Relaxed point defects in OsIrTeSSbSe (Pc)

Each is one defect in a periodic cell, named by the atoms that it adds and removes. Nearby atoms may have rearranged, and its site needn't be the most stable one. Unless it was free, the lattice is the bulk crystal's, which may come from another functional.

One Te vacancy (Ir12Os12S12Sb12Se12Te11), relaxed in r2SCAN:
71
Lattice="6.3165 -6.1383 6.1427 6.3165 6.1383 6.1427 -24.8015 0 -6.1373" pbc="T T T"
Os -21.604 -1.821 -3.142
Ir -18.654 1.57 -3.055
S -20.977 2.239 -2.43
Sb -19.366 -0.82 -2.332
Sb -13.191 -0.808 -2.332
Se -17.797 -3.816 -0.786
Te -16.202 -0.783 -0.775
Te -10.024 -0.813 -0.776
Se -17.805 2.312 -0.775
Se -11.631 2.298 -0.768
Os -15.42 -4.386 -0.201
Os -15.435 1.649 -0.085
Os -9.271 1.629 -0.082
Ir -12.396 -1.584 0.018
Ir -6.233 -1.573 0.022
S -14.668 -2.291 0.676
S -8.528 -2.313 0.73
Sb -13.123 0.803 0.738
Sb -6.96 0.811 0.74
S -14.656 3.775 0.74
Sb -13.187 -5.334 0.772
Sb -0.777 0.82 0.776
Te -9.968 -5.334 2.302
Se -11.563 -2.307 2.312
Se -5.407 -2.297 2.307
Se 0.79 -2.234 2.296
Te -16.134 0.785 2.288
Te -9.97 0.794 2.292
Te -3.823 0.785 2.278
Se -11.539 3.835 2.306
Se -5.384 3.832 2.296
Os -15.364 -1.639 2.979
Os -9.202 -1.639 3.015
Os -3.047 -1.645 2.989
Os -9.185 4.492 3.002
Os -3.002 4.466 2.993
Ir -6.168 -4.555 3.097
Ir -12.335 1.578 3.095
Ir -6.18 1.58 3.105
Ir -0.19 1.661 3.167
S -8.451 -3.82 3.791
S -2.285 -3.828 3.785
Sb -13.061 -0.821 3.813
Sb -6.897 -0.806 3.827
Sb -0.758 -0.784 3.823
S -8.453 2.319 3.818
S -2.316 2.304 3.828
Te 2.436 -0.804 5.306
Te 2.455 5.323 5.347
Se 0.851 -3.839 5.368
Te -9.893 -0.762 5.414
Te -3.731 -0.813 5.372
Se -5.333 2.281 5.395
Se 0.817 2.315 5.379
Os 3.188 1.611 6.044
Os 3.223 -4.494 6.051
Os -2.954 1.637 6.053
Ir -6.1 -1.585 6.176
Ir 0.078 -1.579 6.154
Ir 6.237 -1.578 6.155
Ir 6.235 4.567 6.167
S 3.953 3.808 6.846
S -2.205 -2.324 6.863
S 3.963 -2.309 6.851
Sb -0.644 0.802 6.896
Sb 5.51 0.814 6.873
Se 7.104 -2.346 8.421
Te 2.508 0.799 8.418
Ir 6.308 1.598 9.228
Sb 5.622 -0.809 9.937
S 10.229 2.313 9.946
